Relaxed structures: GaSb/In0.1875Ga0.8125As0.25Sb0.75 on GaSb(001)

Each layer is strained to the substrate's lattice, and an alloy is one quasirandom cell.

A superlattice of the two layers (As6Ga43In5Sb42), relaxed in r2SCAN:
96
Lattice="8.6394 0 0 0 8.6394 0 0 0 36.4492" pbc="T T T"
Ga 0.022 0.1 0.719
Ga 0.051 4.208 0.676
Ga 4.305 0.014 0.812
Ga 4.269 4.305 0.813
Sb 6.51 4.306 2.222
Sb 2.14 0.036 2.311
Sb 6.505 0.014 2.267
Sb 2.126 4.283 2.323
Ga 6.487 2.172 3.794
Ga 2.128 6.483 3.795
Ga 6.512 6.468 3.765
Ga 2.152 2.156 3.867
Sb 4.336 2.165 5.338
Sb 4.327 6.475 5.284
Sb 8.632 6.478 5.344
Sb 8.622 2.163 5.356
Ga 4.323 4.332 6.847
Ga 4.326 8.629 6.838
Ga 8.635 4.323 6.872
Ga 8.632 8.638 6.866
Sb 2.164 4.324 8.381
Sb 6.473 4.325 8.386
Sb 2.163 8.638 8.375
Sb 6.474 8.636 8.381
Ga 2.159 2.161 9.907
Ga 6.476 2.159 9.903
Ga 2.156 6.481 9.908
Ga 6.478 6.483 9.903
Sb 4.322 2.157 11.43
Sb 8.632 2.165 11.442
Sb 4.324 6.488 11.421
Sb 8.63 6.478 11.432
Ga 4.335 4.328 12.933
Ga 8.622 4.328 12.978
Ga 4.322 8.637 12.957
Ga 8.634 8.634 12.96
Sb 2.185 4.338 14.446
Sb 6.449 4.328 14.518
Sb 2.161 8.624 14.473
Sb 6.475 8.636 14.495
Ga 2.173 2.174 15.938
Ga 6.455 2.147 16.034
Ga 2.191 6.467 16.011
Ga 6.444 6.499 16.057
Sb 4.264 2.128 17.538
Sb 0.04 2.216 17.461
Sb 0.019 6.42 17.497
Sb 4.293 6.517 17.629
Ga 0.036 4.305 19.041
Ga 4.292 4.281 19.047
In 0.128 0.011 19.154
Ga 4.197 0.051 19.201
Sb 6.486 4.217 20.509
Sb 6.414 0.112 20.64
Sb 2.167 4.324 20.612
As 2.233 0.029 20.749
Ga 2.116 2.124 22.146
In 6.445 6.444 22.149
Ga 2.2 6.557 22.098
Ga 6.562 2.203 22.206
As 0.026 2.24 23.555
Sb 4.325 2.165 23.659
Sb 0.103 6.407 23.675
Sb 4.223 6.492 23.792
Ga 0.037 4.186 25.123
In 0.008 0.136 25.152
Ga 4.295 4.276 25.22
Ga 4.308 0.057 25.251
Sb 2.157 4.247 26.721
Sb 6.487 4.271 26.696
Sb 6.413 0.043 26.814
Sb 2.223 0.057 26.829
Ga 2.179 6.439 28.187
Ga 6.454 6.452 28.217
Ga 2.184 2.19 28.362
Ga 6.445 2.182 28.368
As 0.022 2.228 29.633
As 4.281 2.162 29.747
Sb 0.012 6.399 29.666
Sb 4.298 6.463 29.783
Ga 0.026 4.191 31.109
In 0.102 0.105 31.193
Ga 4.209 0.134 31.228
Ga 4.296 4.173 31.185
Sb 6.511 4.161 32.624
Sb 6.402 0.142 32.697
Sb 2.134 4.268 32.704
As 2.231 0.057 32.762
Ga 2.18 6.57 34.094
Ga 2.089 2.079 34.245
In 6.466 6.453 34.169
Ga 6.576 2.169 34.341
As 0.034 2.128 35.706
Sb 4.308 2.161 35.738
Sb 0.112 6.499 35.727
Sb 4.213 6.479 35.772
